Relaxed surfaces of Si9N11 (P6/m)

Miller indices refer to the conventional cell with roughly a = 19.6 Å, c = 2.9 Å. A slab's termination, or an adsorbate's site, needn't be the most stable one. Unless it was free, the lattice is the bulk crystal's, which may come from another functional.

A (12-31) slab (176 N and 144 Si atoms), relaxed in r2SCAN:
320
Lattice="19.9029 0 0 -8.89 18.5052 0 0 0 25.4624" pbc="T T F"
N 3.843 9.56 6.884
N 15.792 0.316 7.134
N 16.194 3.212 7.333
Si 4.67 8.264 7.312
N 13.749 8.14 7.35
N -2.233 5.711 7.624
Si -2.145 9.239 7.659
N 0.017 16.778 7.673
Si 15.114 7.395 7.767
Si 16.132 1.73 7.92
N 14.922 5.668 7.936
N 2.053 11.733 7.9
N 4.006 14.153 7.946
N 10.172 15.772 8.023
Si 1.357 15.984 8.014
Si 6.832 17.462 7.99
Si 12.947 2.235 8.116
Si 16.473 4.668 8.09
Si 3.001 10.309 8.101
N 5.358 16.632 8.098
Si 3.677 6.371 8.174
N 1.276 14.304 8.181
N 0.379 6.893 8.336
N 12.223 10.646 8.29
N 4.688 5.164 8.439
N -5.666 12.859 8.429
Si -5.754 16.74 8.429
N -3.583 8.437 8.487
N 5.958 8.409 8.468
Si 12.986 9.057 8.49
Si 2.734 13.25 8.463
Si 11.526 14.922 8.456
Si 4.073 17.62 8.521
Si -1.137 6.394 8.608
N 1.539 9.462 8.639
Si 0.556 10.844 8.614
N 11.414 13.284 8.622
N 7.287 0.565 8.72
N 8.333 3.41 8.703
Si 13.504 5.206 8.756
N 10.039 5.833 8.812
N 2.59 16.917 8.789
N -1.207 10.155 8.868
Si 12.778 12.208 8.888
Si 9.569 12.667 8.95
Si 5.157 14.894 8.867
Si -0.734 17.57 8.927
Si 7.372 7.524 9.005
N 11.365 8.413 8.95
Si 10.83 9.99 9.038
N 6.746 14.411 9.045
N 13.049 0.716 9.111
N 13.274 3.572 9.244
Si 0.018 13.78 9.163
N -3.143 14.148 9.23
N -7.183 15.934 9.223
Si 9.572 16.66 9.226
N 8.022 17.338 9.249
N 7.237 5.871 9.269
Si 1.306 7.874 9.285
Si 7.976 1.998 9.36
Si 8.786 4.895 9.363
Si -4.674 13.641 9.446
N 2.91 7.185 9.467
N 4.091 10.606 9.506
N -2.227 16.841 9.461
Si -3.137 18.277 9.478
N 16.261 1.55 9.647
N 8.458 8.558 9.641
N 0.155 12.214 9.634
Si 4.734 2.577 9.718
Si 11.007 6.848 9.655
N -4.875 17.617 9.68
Si 5.641 5.307 9.803
N 12.741 6.278 9.796
N 16.608 4.454 9.869
Si 5.248 9.363 9.874
N 9.999 11.128 9.939
N 13.951 9.318 9.96
Si 15.542 8.642 10.056
Si -2.335 15.259 10.14
N -1.66 6.695 10.247
N 2.941 13.061 10.246
N -0.662 14.795 10.273
N 0.37 17.757 10.344
Si 16.291 0.017 10.445
Si 7.611 14.419 10.397
N 5.495 1.175 10.471
N 4.589 15.368 10.538
Si 1.948 17.107 10.466
Si 16.085 3.009 10.623
N 15.36 6.964 10.629
Si -1.709 9.942 10.593
N 12.882 11.922 10.646
N 9.135 13.727 10.555
N 5.538 3.815 10.667
Si 4.009 7.687 10.729
N 10.428 16.905 10.66
Si 16.794 5.912 10.756
Si 3.356 11.497 10.808
Si 11.999 16.078 10.817
Si 13.267 0.441 10.859
Si 13.885 3.35 10.939
N 5.815 17.9 10.854
N 8.555 1.804 10.982
N 0.798 8.07 10.963
N -3.412 9.736 11.007
N -5.282 14.081 11.041
N 5.164 6.468 11.069
N 6.425 9.778 11.105
N 1.864 15.498 11.058
N 9.088 4.716 11.164
Si 13.764 6.423 11.208
Si -0.896 7.936 11.196
Si 7.944 8.83 11.215
Si 13.232 10.324 11.179
Si 3.264 14.466 11.182
Si 0.451 11.848 11.305
N 10.571 7.098 11.382
N 1.828 10.758 11.353
N 11.738 14.448 11.397
Si -5.3 17.337 11.408
N 3 18.074 11.434
Si 13.126 13.348 11.541
Si 10.257 10.746 11.604
Si 5.616 16.271 11.584
Si 8.65 0.216 11.653
N 13.319 1.911 11.732
N 11.665 9.705 11.658
Si 0.363 14.889 11.661
N 7.152 15.4 11.735
N 17.342 0.197 11.769
N -1.014 11.079 11.755
N -2.792 15.418 11.827
N -6.988 17.113 11.828
Si 8.497 3.288 11.907
N 13.75 4.804 11.905
Si 10.196 13.757 11.934
Si 9.23 6.2 12
N 7.759 7.206 11.989
Si 1.688 9.101 12.001
Si -4.498 15.317 12.005
Si 5.715 0.752 12.102
Si 9.615 17.485 12.108
N 16.713 2.79 12.238
Si 6.316 3.618 12.198
N 3.233 8.333 12.155
N 4.457 11.694 12.16
N 0.656 13.287 12.229
N -1.812 18.146 12.172
Si 11.547 8.114 12.349
N 8.95 9.808 12.267
N 17.038 5.635 12.433
N 13.172 7.499 12.426
Si 6.186 6.579 12.45
Si 5.649 10.477 12.507
Si -4.018 9.826 12.638
N 14.263 10.428 12.578
N 10.437 12.167 12.576
N -4.638 18.476 12.559
Si -1.9 16.5 12.824
N -1.28 7.85 12.904
N 3.548 14.159 12.886
N -0.278 15.898 12.885
N 9.702 0.322 13.037
Si 16.689 1.242 13.012
N 5.837 2.185 13.029
Si 8.336 15.849 12.956
Si 2.438 18.212 13.113
N 6.162 5.031 13.225
N 13.329 13.039 13.233
N 5.035 16.518 13.196
Si 16.558 4.203 13.264
N 15.797 8.18 13.29
N 9.528 14.632 13.302
N 10.752 17.993 13.308
Si -2.743 7.069 13.36
Si 4.37 8.841 13.355
N 15.116 0.615 13.473
Si 13.645 1.621 13.462
Si -1.42 11.009 13.458
Si 3.789 12.569 13.528
Si -7.606 17.225 13.461
N 9.124 3.017 13.557
Si 14.377 4.533 13.555
N 1.07 9.213 13.635
N -3.126 10.908 13.636
N 9.556 5.909 13.73
N 5.533 7.624 13.693
N 6.833 10.926 13.728
N -4.904 15.247 13.708
Si 14.225 7.605 13.81
Si 13.622 11.436 13.801
N 2.32 16.621 13.805
Si 8.369 10.055 13.879
Si 0.859 12.978 13.921
Si 3.728 15.58 13.858
N 10.985 8.252 14.028
N 12.303 0.723 14.081
Si -0.618 8.989 14.055
N 2.246 11.878 14.066
N 12.157 15.568 14.11
Si -6.369 14.478 14.158
Si 6.041 17.496 14.248
Si 9.111 1.397 14.255
N 13.787 3.105 14.299
Si 10.721 11.86 14.281
Si 0.753 16.001 14.283
Si -5.022 18.39 14.267
N 17.71 1.353 14.394
N 12.121 10.828 14.404
N -0.636 12.245 14.421
N 7.559 16.548 14.357
Si 8.99 4.471 14.523
N 14.32 6.016 14.48
N -2.506 16.59 14.455
N -6.716 18.255 14.499
Si 9.608 7.379 14.604
N 8.17 8.426 14.608
Si 1.986 10.248 14.645
Si 18.865 0.134 14.734
Si 6.08 1.908 14.706
Si 10.629 14.829 14.654
N 7.515 0.856 14.834
N 17.337 4.005 14.795
Si 6.79 4.811 14.84
N 3.557 9.421 14.803
N 1.103 14.404 14.816
N 9.395 10.958 14.924
N 4.85 12.599 14.907
Si -4.209 16.384 14.869
N -2.523 6.646 14.991
Si 6.584 7.803 15.018
Si 12.037 9.219 14.997
N 13.615 8.569 15.118
Si 6.374 11.907 15.066
N 4.632 1.126 15.216
N -5.256 11.531 15.19
N 11.044 13.265 15.216
Si -3.583 11.067 15.322
Si -1.557 17.684 15.407
N 3.986 15.198 15.523
N 0.034 17.008 15.502
N 6.267 3.367 15.593
Si 8.737 16.963 15.589
N 10.134 1.542 15.666
Si 17.234 2.513 15.659
Si -1.762 5.243 15.745
Si 11.867 0.973 15.808
N 6.614 6.27 15.815
N -1.043 8.708 15.782
N -6.073 14.111 15.828
N 5.527 17.768 15.821
N 0.062 0.636 15.996
Si -2.781 8.048 15.985
N -3.691 9.485 16.001
Si -1.244 12.685 16.017
N 9.894 15.719 15.956
Si 14.089 2.925 16.099
Si 14.899 5.823 16.103
N 15.638 1.949 16.193
N 9.601 4.249 16.218
N 5.963 8.987 16.214
Si 4.413 9.666 16.236
N 1.265 10.392 16.239
N -2.775 12.178 16.233
Si -7.224 18.452 16.178
Si -5.936 12.546 16.3
N 9.826 7.105 16.352
N 7.239 11.915 16.418
Si 3.154 16.336 16.424
Si 15.503 0.297 16.457
Si 14.719 8.756 16.536
Si 4.416 13.659 16.513
N 2.619 17.913 16.512
Si 8.828 11.432 16.595
Si 1.206 14.118 16.575
N -4.711 16.171 16.595
N 12.836 1.987 16.651
Si 9.371 2.615 16.707
N 15.587 7.256 16.743
N 11.395 9.409 16.673
N 14.542 4.411 16.759
N 2.571 13.042 16.84
Si -6.474 15.481 16.848
N -7.457 16.864 16.824
Si 4.109 1.427 16.855
Si 9.912 8.706 16.941
N 18.187 2.657 17.024
Si -0.164 9.585 17.034
Si 2.459 11.404 17.007
Si 11.251 13.076 17
N -0.252 13.467 17.034
Si 0.999 17.269 16.973
N -2.335 17.889 16.976
N 8.027 17.917 16.994
N 2.593 0.928 17.126
N 1.762 15.68 17.173
Si 19.198 1.45 17.288
Si 9.928 5.585 17.347
N 12.709 12.022 17.281
Si 6.402 3.152 17.373
N 8.627 9.694 17.364
Si 12.628 10.342 17.449
N 3.812 10.554 17.439
Si 10.984 16.017 17.361
N 7.952 2.152 17.526
Si 6.743 6.09 17.543
Si 7.152 8.864 17.472
N 9.979 12.173 17.517
N 11.932 14.592 17.562
Si 7.761 0.425 17.695
N 5.205 2.11 17.839
N 13.968 9.548 17.789
Si -3.773 17.087 17.804
N 6.68 4.608 18.13
N 0.236 18.186 18.112
Si 9.314 18.062 18.15
N 7.083 7.505 18.328
N 10.142 16.766 18.578

A (21-31) slab (176 N and 144 Si atoms), relaxed in r2SCAN:
320
Lattice="19.9029 0 0 8.89 18.5052 0 0 0 25.0511" pbc="T T F"
N 17.801 14.186 7.03
N 4.991 5.761 7.087
N 15.037 5.829 7.068
Si 16.566 6.261 7.112
N 7.841 13.238 7.42
N 16.396 16.683 7.39
N 22.535 7.451 7.512
Si 13.639 18.346 7.579
Si 19.124 13.621 7.723
N 12.379 14.452 7.723
N 7.586 1.027 7.808
Si 6.283 5.133 7.844
N 12.301 6.236 7.841
Si 4.014 6.767 7.95
N 20.299 9.46 7.939
N 19.094 11.948 7.935
N 25.39 14.9 7.87
Si 13.831 15.217 7.931
Si 16.777 15.16 7.908
N 6.217 3.417 8.018
Si 17.608 4.399 7.977
N 15.204 14.278 7.989
N 19.193 4.451 8.149
N 17.169 7.552 8.102
Si 13.825 5.819 8.222
Si 9.114 12.61 8.16
N 23.873 17.347 8.205
Si 18.812 8.475 8.329
Si 17.488 11.329 8.313
N 21.783 12.167 8.347
Si 6.864 14.24 8.304
Si 16.5 18.008 8.306
N 8.977 3.499 8.421
Si 21.343 8.142 8.417
N 10.21 8.394 8.405
N 9.185 10.93 8.396
Si 12.167 0.329 8.451
Si 4.736 2.77 8.487
N 15.448 1.737 8.595
Si 7.722 2.47 8.6
N 19.888 7.164 8.647
Si 20.524 11.098 8.551
Si 15.222 12.594 8.607
N 13.594 16.834 8.55
Si 1.956 3.853 8.701
Si 24.301 15.821 8.727
N 4.483 1.132 8.833
N 7.135 6.24 8.849
Si 11.227 6.984 8.788
Si 8.701 7.364 8.818
N 19.941 14.772 8.769
N 22.772 14.847 8.847
N 13.787 4.042 8.86
N 11.983 10.907 8.921
Si 21.349 15.703 8.88
N 9.75 6.098 8.96
N 17.918 9.829 9.04
Si 10.604 9.945 9.048
Si 24.804 11.41 9.034
Si 11.381 14.598 8.984
Si 15.173 0.211 9.052
Si 7.765 10.289 9.056
N 9.996 13.665 9.212
Si 12.31 3.364 9.254
N 3.63 3.723 9.33
Si 19.695 5.564 9.279
Si 15.217 3.133 9.436
N 16.636 4.15 9.381
N 20.957 17.298 9.415
N 7.769 8.699 9.503
N 16.675 12.297 9.465
Si 22.511 13.145 9.461
N 12.063 1.687 9.643
Si 9.528 4.527 9.56
N 14.431 6.868 9.594
N 4.488 6.981 9.618
Si 16.102 7.327 9.629
N 17.289 15.265 9.662
N 6.56 11.185 9.795
N 21.209 4.965 9.877
N 21.969 8.649 10.028
N 7.382 14.436 9.96
N 16.323 17.825 10.04
N 11.176 4.242 10.122
Si 12.598 11.817 10.119
N 14.04 12.718 10.082
Si 5.972 6.264 10.198
N 24.046 12.501 10.153
Si 18.86 14.863 10.178
Si 13.291 16.471 10.235
N 20.36 10.928 10.34
N 11.764 15.569 10.306
N 7.418 2.263 10.384
N 24.892 16.055 10.422
Si 16.99 5.445 10.511
N 11.805 7.383 10.454
Si 4.674 0.868 10.603
Si 8.849 13.81 10.593
N 18.673 5.732 10.713
Si 23.121 7.539 10.702
Si 17.804 9.51 10.717
N 14.654 15.472 10.7
Si 16.284 16.211 10.673
N 14.892 0.047 10.776
N 5.783 4.597 10.788
N 16.32 8.615 10.824
N 10.307 9.803 10.791
N 18.838 13.263 10.815
Si 6.881 0.72 10.913
Si 4.193 3.852 10.97
Si 13.371 6.875 10.95
Si 20.796 9.423 11.018
Si 17.313 12.493 11.006
N 21.582 13.439 10.956
N 8.595 4.706 11.077
Si 26.017 14.957 11.078
Si 20.782 17.021 11.144
N 14.973 2.924 11.2
Si 7.713 8.357 11.236
N 19.234 8.554 11.179
N 8.752 12.156 11.151
Si 20.26 12.373 11.228
N 12.959 17.861 11.182
Si 7.234 3.698 11.299
Si 21.897 5.747 11.258
Si 12.163 1.496 11.435
Si 7.184 11.364 11.429
Si 14.621 13.834 11.384
N 19.427 15.974 11.38
Si 23.837 16.951 11.412
N 6.453 7.251 11.517
N 9.162 7.473 11.546
Si 10.728 8.245 11.458
N 11.681 12.141 11.542
N 22.256 16.151 11.532
N 4.12 2.215 11.572
Si 24.777 13.176 11.617
Si 14.373 1.393 11.727
Si 11.71 4.495 11.74
N 13.309 5.228 11.653
N 17.58 10.921 11.687
Si 10.168 11.235 11.7
N 9.364 14.917 11.784
Si 19.195 6.901 11.855
Si 11.036 15.307 11.891
N 3.144 4.714 12.008
N 16.187 13.366 11.969
N 20.466 18.471 12.025
N 16.19 5.252 12.057
N 7.433 9.802 12.104
Si 14.73 4.332 12.154
Si 9.09 5.86 12.234
N 13.86 8.025 12.224
Si 22.146 14.503 12.181
N 3.895 8.059 12.259
N 16.809 16.352 12.326
N 11.611 2.866 12.396
N 20.73 6.36 12.436
Si 15.527 8.405 12.356
N 6.063 12.163 12.426
N 21.456 9.694 12.625
N 26.692 15.497 12.616
N 7.018 0.485 12.655
N 10.711 5.505 12.725
Si 11.992 13.452 12.696
N 13.66 13.832 12.827
N 23.624 13.797 12.792
Si 18.429 15.997 12.817
Si 5.374 7.354 12.87
N 20.086 12.055 12.947
Si 12.789 17.525 12.897
N 7.053 3.386 13.026
N 11.329 16.605 12.994
N 24.375 17.143 13.043
N 11.332 8.491 13.082
Si 16.483 6.55 13.16
Si 8.324 14.955 13.196
Si 4.256 1.958 13.324
N 18.155 6.94 13.267
Si 15.809 17.362 13.312
Si 22.645 8.681 13.435
Si 17.351 10.622 13.351
N 9.939 10.936 13.364
N 14.21 16.629 13.398
N 14.51 1.137 13.479
N 5.263 5.706 13.519
N 15.838 9.716 13.509
N 18.357 14.384 13.505
N 21.066 14.606 13.534
Si 6.466 1.855 13.616
Si 3.682 4.906 13.639
Si 20.335 10.493 13.622
Si 16.791 13.612 13.593
N 8.093 5.883 13.672
Si 12.898 8.023 13.668
Si 7.259 9.484 13.823
Si 19.806 13.5 13.815
Si 25.525 16.11 13.793
Si 20.285 18.159 13.752
N 3.656 0.428 13.851
N 14.561 3.996 13.869
Si 6.737 4.836 13.907
N 18.767 9.701 13.9
N 8.285 13.303 13.873
Si 21.405 6.9 13.974
Si 10.206 9.364 14.046
Si 6.723 12.434 14.033
N 18.924 17.151 13.974
Si 11.748 2.632 14.138
N 5.937 8.418 14.095
Si 14.148 14.982 14.101
Si 23.326 18.005 14.082
N 8.682 8.594 14.236
N 11.199 13.242 14.227
N 3.737 3.304 14.275
N 17.212 12.054 14.26
Si 9.715 12.347 14.334
Si 24.301 14.318 14.349
N 8.846 16.125 14.338
N 21.736 17.259 14.263
Si 13.955 2.484 14.448
Si 11.235 5.646 14.378
N 12.866 6.385 14.351
Si 18.67 8.047 14.458
Si 10.529 16.412 14.54
N 22.53 5.802 14.629
N 15.714 14.474 14.597
N 11.211 1.089 14.667
N 15.756 6.288 14.746
N 7.16 10.929 14.711
Si 14.228 5.386 14.816
Si 8.659 6.994 14.874
N 23.376 9.356 14.898
Si 14.922 10.04 14.933
Si 21.547 15.593 14.854
N 16.343 17.615 14.929
N 11.196 4.032 15.012
N 13.48 9.139 14.969
N 25.453 13.208 15.023
N 20.137 7.421 15.092
N 26.213 16.892 15.174
N 20.959 10.672 15.256
N 6.566 1.665 15.408
N 10.23 6.592 15.389
Si 11.417 14.53 15.422
N 23.032 14.876 15.433
N 19.75 13.158 15.548
N 13.088 14.989 15.457
Si 17.991 17.33 15.491
Si 3.412 0.219 15.615
N 6.563 4.559 15.636
Si 5.009 8.712 15.59
N 10.844 9.56 15.586
N 10.883 17.707 15.67
N 23.889 18.133 15.721
N 17.524 8.192 15.839
Si 27.727 16.293 15.772
Si 15.21 18.493 15.797
Si 3.456 3.141 15.999
Si 22.618 10.446 16.018
Si 19.754 11.568 15.995
Si 16.915 11.912 16.003
N 9.601 12.028 16.011
Si 16.138 7.259 16.068
N 15.536 10.95 16.13
N 17.77 15.759 16.091
N 14.146 2.22 16.218
Si 6.17 6.154 16.171
N 4.747 7.01 16.204
Si 18.818 14.493 16.233
N 20.385 15.617 16.202
N 13.732 17.815 16.191
Si 3.218 6.036 16.324
N 7.579 7.085 16.282
Si 16.292 14.873 16.263
Si 12.298 9.262 16.445
N 7.631 14.693 16.404
Si 25.563 18.004 16.351
Si 10.907 0.882 16.451
N 3.181 1.615 16.456
N 13.926 5.023 16.501
Si 6.995 10.759 16.5
Si 13.894 0.582 16.564
Si 6.462 3.023 16.6
N 17.309 13.463 16.646
Si 26.079 13.715 16.634
N 18.542 18.358 16.63
Si 11.019 3.849 16.745
Si 20.655 7.617 16.747
N 5.736 9.69 16.704
Si 10.031 10.528 16.738
N 18.334 10.927 16.655
Si 8.707 13.382 16.722
N 3.646 4.51 16.846
Si 13.694 16.038 16.83
Si 18.406 9.247 16.892
N 10.351 14.305 16.949
N 28.229 17.406 16.902
N 21.302 18.44 17.033
Si 13.688 6.64 17.12
Si 10.742 6.697 17.144
N 12.315 7.579 17.062
N 8.425 9.908 17.116
N 7.22 12.397 17.112
Si 23.505 15.09 17.101
Si 9.912 17.457 17.074
N 11.043 2.325 17.243
N 22.032 6.957 17.181
N 15.218 15.621 17.211
Si 21.236 16.724 17.207
N 15.14 7.405 17.328
Si 8.395 8.236 17.328
Si 13.88 3.511 17.472
N 24.887 14.406 17.54
N 19.678 8.619 17.631
N 11.123 5.174 17.661
Si 10.953 15.595 17.939
N 9.718 7.671 18.021
N 12.482 16.028 17.983
N 22.528 16.096 17.965

A (20-21) slab (176 N and 144 Si atoms), relaxed in r2SCAN:
320
Lattice="19.6894 0 0 9.8447 18.0154 0 0 0 24.7038" pbc="T T F"
Si 4.227 2.206 6.642
N 13.606 5.379 6.698
N 6.106 5.375 6.825
N 11.124 11.004 6.946
N 9.006 5.912 6.995
Si 15.654 14.351 7.037
N 27.999 15.705 7.024
N 16.472 6.133 7.079
Si 16.031 9.867 7.078
N 22.474 10.336 7.266
Si 15.046 5.452 7.435
N 4.528 0.832 7.482
Si 12.215 5.117 7.485
Si 7.593 5.298 7.48
N 9.96 8.556 7.496
Si 23.542 9.143 7.515
N 9.756 13.334 7.518
N 17.21 14.071 7.477
Si 9.702 15.046 7.506
N 10.865 0.319 7.648
Si 9.201 0.971 7.622
Si 4.74 5.065 7.628
Si 11.323 9.577 7.643
Si 8.497 9.391 7.699
N 12.554 13.451 7.713
N 7.153 8.546 7.826
N 14.816 9.003 7.777
N 24.576 13.309 7.792
N 11.617 3.64 7.919
Si 11.325 12.368 7.884
Si 12.161 16.934 7.868
N 25.847 17.431 7.937
N 4.291 3.505 7.991
Si 22.148 7.115 7.986
N 18.785 7.719 8.034
N 21.478 12.794 8.01
Si 22.98 13.587 7.972
N 18.373 17.404 8.025
Si 9.794 6.847 8.092
Si 27.283 16.752 8.084
Si 17.359 6.972 8.163
Si 8.409 12.613 8.185
N 11.462 6.409 8.37
Si 21.534 11.072 8.374
Si 19.897 16.769 8.397
N 14.82 1.988 8.517
N 8.385 10.976 8.462
N 10.749 15.962 8.478
N 3.828 6.159 8.588
N 19.92 10.323 8.566
N 16.967 10.603 8.62
N 19.668 15.061 8.555
N 7.968 1.698 8.692
Si 18.502 11.232 8.672
N 22.414 14.973 8.747
Si 18.087 14.281 8.832
N 14.85 14.796 8.799
Si 13.35 14.122 8.94
Si 4.51 0.34 9.041
Si 15.107 0.391 8.953
N 12.276 9.395 9.039
Si 25.43 14.044 8.973
Si 11.958 0.417 9.062
N 7.734 4.609 9.123
N 15.101 4.79 9.094
Si 19.723 8.541 9.106
N 24.429 9.319 9.052
Si 20.929 14.073 9.084
Si 13.946 8.83 9.158
N 27.032 13.517 9.197
N 23.357 17.623 9.197
Si 7.537 0.031 9.27
Si 6.284 8.538 9.255
N 21.331 7.834 9.41
N 15.798 17.39 9.412
N 12.841 17.498 9.384
Si 4.954 3.126 9.55
Si 11.799 3.438 9.511
N 18.642 12.715 9.516
Si 7.26 3.004 9.589
Si 15.057 3.183 9.551
N 11.121 11.975 9.649
N 9.039 6.969 9.71
N 13.816 7.112 9.706
N 28.037 16.808 9.653
N 16.708 7.007 9.783
Si 23.238 16.005 9.841
N 20.748 17.294 9.803
Si 12.206 6.466 9.94
N 6.181 6.872 9.868
N 22.313 11.186 9.994
Si 15.704 15.72 9.96
Si 9.87 16.035 9.978
N 11.899 1.867 10.123
Si 4.595 6.147 10.148
Si 15.234 6.189 10.123
N 24.819 15.127 10.122
N 4.416 1.654 10.222
Si 7.678 5.989 10.158
Si 16.326 10.214 10.208
Si 11.429 10.365 10.226
Si 8.394 10.517 10.21
N 17.322 15.118 10.19
N 9.854 9.609 10.345
N 14.628 9.87 10.424
Si 23.469 9.937 10.367
N 9.711 14.322 10.421
N 7.06 9.506 10.538
N 12.663 14.163 10.509
N 15.97 0.483 10.569
N 12.062 4.752 10.581
N 4.661 4.489 10.675
N 18.992 8.596 10.731
Si 11.155 13.318 10.729
N 21.088 13.609 10.749
N 8.332 0.021 10.847
Si 17.284 8.273 10.832
Si 8.183 13.583 10.775
Si 9.78 7.949 10.895
Si 22.204 8.185 10.902
Si 12.321 17.256 11.033
Si 27.022 17.354 10.973
N 15.063 2.981 11.248
N 11.393 7.383 11.16
N 8.334 11.93 11.204
Si 21.398 11.973 11.214
Si 18.445 12.211 11.203
N 10.618 16.983 11.182
Si 19.773 17.458 11.156
N 7.602 2.68 11.338
N 23.392 6.996 11.367
N 16.889 11.427 11.39
N 22.514 15.946 11.439
N 19.857 11.184 11.497
N 14.951 15.645 11.552
Si 25.782 15.592 11.553
N 19.668 15.83 11.641
N 12.255 10.419 11.735
Si 18.103 15.143 11.734
Si 13.246 15.335 11.68
Si 15.151 1.326 11.807
Si 12.062 1.457 11.839
N 15.283 5.779 11.796
N 24.421 10.359 11.796
Si 21.133 14.961 11.807
Si 4.44 1.268 11.88
N 7.785 5.568 11.863
Si 7.51 1.031 11.984
Si 19.744 9.48 11.991
Si 13.851 9.783 11.955
N 26.927 14.346 11.981
N 13.566 0.585 12.064
Si 6.249 9.531 12.064
N 5.908 0.346 12.217
N 2.964 0.431 12.215
N 10.728 0.465 12.29
Si 12.463 4.44 12.288
N 21.259 8.693 12.3
N 18.413 13.537 12.298
Si 7.227 4.003 12.416
Si 5.014 4.165 12.351
Si 14.675 4.278 12.353
N 8.962 7.978 12.413
N 11.121 12.922 12.406
N 27.964 17.766 12.403
N 16.726 8.012 12.488
N 13.782 8.097 12.487
N 6.124 7.858 12.64
Si 23.285 16.927 12.64
Si 12.18 7.412 12.719
N 22.296 12.112 12.723
Si 15.683 16.676 12.749
Si 9.791 16.978 12.713
N 11.904 2.875 12.84
Si 15.25 7.175 12.824
N 4.407 2.663 12.908
Si 7.628 6.986 12.865
Si 4.538 7.117 12.896
Si 8.401 11.498 12.896
N 24.803 16.1 12.908
Si 16.288 11.123 13.024
Si 11.431 11.315 12.97
N 17.28 16.039 12.969
N 9.866 10.628 13.063
N 14.583 10.813 13.151
Si 23.442 10.866 13.151
N 9.677 15.274 13.206
N 15.987 1.447 13.337
N 7.02 10.512 13.265
N 12.645 15.032 13.314
N 12.087 5.763 13.366
N 8.297 1.06 13.544
N 4.626 5.462 13.456
Si 9.761 9 13.547
N 18.916 9.475 13.522
Si 11.089 14.247 13.501
Si 8.136 14.485 13.49
N 21.2 14.528 13.5
Si 22.202 9.104 13.73
Si 17.213 9.203 13.67
Si 17.175 0.258 13.802
Si 9.909 0.494 13.809
Si 2.406 0.17 13.872
N 11.358 8.422 13.857
Si 21.351 12.875 13.929
N 15.028 3.954 14.029
N 8.446 12.849 13.955
Si 18.379 13.14 13.975
N 10.542 17.863 13.973
N 7.628 3.691 14.123
N 23.409 7.96 14.135
N 16.871 12.296 14.195
N 22.474 16.953 14.166
N 19.823 12.136 14.283
Si 25.755 16.521 14.337
N 14.906 16.589 14.28
N 19.68 16.85 14.359
Si 12.012 2.454 14.546
N 15.274 6.788 14.481
N 12.212 11.341 14.514
Si 21.14 15.941 14.493
Si 18.105 16.093 14.478
Si 13.209 16.244 14.496
Si 4.456 2.254 14.581
Si 15.094 2.296 14.556
N 7.791 6.576 14.581
N 24.405 11.332 14.581
Si 19.664 10.423 14.726
Si 13.83 10.738 14.744
N 26.91 15.273 14.709
N 13.509 1.571 14.835
Si 7.483 1.977 14.764
N 2.982 1.436 14.92
N 8.786 9.165 14.901
Si 6.296 10.454 14.863
N 5.874 1.331 14.998
N 10.651 1.474 14.994
Si 12.43 5.439 15.114
N 21.187 9.651 15.051
N 18.413 14.483 15.055
Si 7.891 5.005 15.193
Si 4.632 5.26 15.153
Si 14.736 5.317 15.154
N 10.892 13.743 15.188
N 18.047 0.609 15.294
N 16.694 8.96 15.319
N 13.736 9.068 15.292
Si 12.153 8.412 15.434
Si 23.25 17.921 15.448
N 6.177 8.835 15.507
N 22.192 12.942 15.507
Si 15.588 17.629 15.546
N 4.589 3.653 15.61
N 11.955 3.834 15.581
Si 7.731 8.026 15.642
Si 8.605 12.386 15.619
Si 9.812 17.917 15.598
Si 15.179 8.103 15.663
Si 23.793 12.414 15.731
N 17.258 17.064 15.664
N 24.795 17.14 15.652
Si 4.582 8.052 15.751
Si 16.184 12.336 15.763
N 14.684 11.663 15.905
Si 11.448 12.177 15.872
N 11.721 6.745 16.011
N 7.12 11.486 15.957
Si 11.032 15.227 16.032
N 15.862 2.284 16.116
N 9.866 11.397 16.149
N 12.567 15.856 16.084
N 9.614 16.135 16.138
N 4.87 6.455 16.187
N 18.785 10.496 16.226
N 21.149 15.483 16.242
N 8.227 2.034 16.333
Si 9.637 9.689 16.307
Si 27.689 15.386 16.329
Si 2.33 1.471 16.541
Si 21.125 13.846 16.519
Si 9.896 1.596 16.612
Si 21.941 9.707 16.619
N 0.904 0.724 16.67
Si 17.231 1.328 16.718
N 15.398 4.938 16.712
N 11.162 9.054 16.679
Si 26.243 12.872 16.731
N 8.056 13.665 16.694
N 8.073 4.803 16.785
N 23.376 9.028 16.767
Si 17.373 9.525 16.835
Si 18.209 14.091 16.82
N 24.648 13.149 16.912
N 14.718 17.455 16.927
N 22.381 17.913 16.878
N 16.98 13.007 16.991
Si 21.037 17.067 17.004
Si 14.95 3.378 17.075
Si 10.488 7.471 17.081
N 8.825 8.124 17.056
Si 18.211 16.882 17.061
Si 12.097 3.145 17.224
Si 7.474 3.326 17.219
N 15.162 7.611 17.221
Si 19.833 11.413 17.197
N 12.324 12.387 17.227
N 19.778 13.124 17.186
Si 25.681 17.315 17.189
N 19.574 17.903 17.208
Si 4.643 2.991 17.268
N 26.749 16.123 17.438
N 3.218 2.31 17.625
Si 13.503 16.592 17.626
N 10.683 2.53 17.709
N 21.225 10.753 17.68
Si 13.88 12.107 17.667
N 18.41 15.454 17.758
N 13.584 3.067 17.879
N 6.084 3.064 18.006
Si 15.463 6.237 18.062
